Relaxed structures: In0.625Ga0.375As0.8125P0.1875/In0.4375Al0.5625As on InP(001)

Each layer is strained to the substrate's lattice, and an alloy is one quasirandom cell.

A superlattice of the two layers (Al14As43Ga9In25P5), relaxed in r2SCAN:
96
Lattice="8.3226 0 0 0 8.3226 0 0 0 35.0573" pbc="T T T"
In 8.309 4.217 0.717
Ga 4.181 4.24 0.763
In 4.215 8.25 0.837
In 8.266 8.247 0.769
As 2.173 4.268 2.189
As 6.154 4.281 2.224
As 2.058 8.206 2.316
P 6.263 8.187 2.349
In 2.119 2.112 3.687
In 6.209 2.065 3.658
Ga 2.063 6.199 3.733
Ga 6.263 6.242 3.723
P 0.001 6.141 5.026
As 4.164 6.243 5.122
As 8.317 2.18 5.169
As 4.171 2.068 5.289
Ga 8.319 4.238 6.487
In 0.005 8.25 6.524
Ga 4.167 4.201 6.555
Ga 4.16 8.274 6.58
As 2.063 4.192 7.883
As 6.262 4.195 7.881
As 2.175 8.304 8.008
As 6.151 8.303 8.004
In 2.111 2.124 9.517
In 6.212 2.131 9.508
In 6.253 6.204 9.545
In 2.07 6.209 9.552
P 8.318 6.244 11.013
As 8.318 2.069 11.059
As 4.166 6.137 11.105
As 4.166 2.198 11.17
In 0.001 4.224 12.549
Ga 4.164 4.214 12.603
In 8.284 8.248 12.577
In 4.199 8.287 12.595
As 6.153 4.26 14.043
As 2.172 4.271 14.052
As 2.082 8.217 14.118
P 6.239 8.213 14.107
In 6.193 2.047 15.482
In 2.136 2.097 15.525
Ga 6.243 6.27 15.491
Ga 2.082 6.233 15.559
P 8.3 6.235 16.766
As 8.313 2.09 16.971
As 4.191 6.256 16.96
As 4.177 2.066 17.163
Al 4.187 4.211 18.398
In 8.284 4.266 18.391
In 8.299 8.228 18.377
Al 4.18 8.271 18.444
As 2.182 4.283 19.803
As 2.162 8.201 19.847
As 6.128 4.187 19.904
As 6.157 8.297 19.929
In 2.12 2.098 21.271
Al 6.202 2.096 21.257
Al 2.127 6.223 21.289
Al 6.196 6.227 21.294
As 8.321 6.141 22.579
As 8.209 2.179 22.674
As 4.162 6.241 22.713
As 4.279 2.08 22.793
Al 4.19 4.187 24.106
Al 8.285 4.192 24.095
Al 4.193 8.296 24.107
In 8.283 8.292 24.104
As 2.085 4.161 25.401
As 2.188 0.004 25.492
As 6.228 4.272 25.516
As 6.124 8.217 25.609
In 2.142 2.106 27.034
In 6.188 2.104 27.032
In 2.139 6.22 27.035
Al 6.193 6.222 27.036
As 8.218 6.244 28.405
As 0.003 2.075 28.512
As 4.279 6.221 28.604
As 4.166 2.094 28.71
Al 4.193 4.184 30.032
In 8.284 4.19 30.019
Al 4.194 8.293 30.007
In 8.28 8.289 30.036
As 2.176 4.26 31.431
As 2.195 8.218 31.431
As 6.137 4.147 31.543
As 6.114 0.01 31.558
In 2.139 2.079 32.912
Al 6.182 2.09 32.94
Al 2.134 6.236 32.873
Al 6.191 6.229 32.877
As 8.321 6.254 34.125
As 8.225 2.054 34.299
As 4.166 6.166 34.29
As 4.26 2.16 34.48
